Relaxed crystal structures

Ba3MnNb2O9 (P-3m1), relaxed in r2SCAN:
{"group": "P-3m1", "cell": {"a": 5.824, "c": 7.16}, "sites": [["Ba", "1a", 0, 0, 0], ["Ba", "2d", "1/3", "2/3", 0.334], ["Mn", "1b", 0, 0, 0.5], ["Nb", "2d", "1/3", "2/3", 0.8248], ["O", "3e", 0.5, 0, 0], ["O", "6i", 0.1735, 0.8265, 0.6785]]}
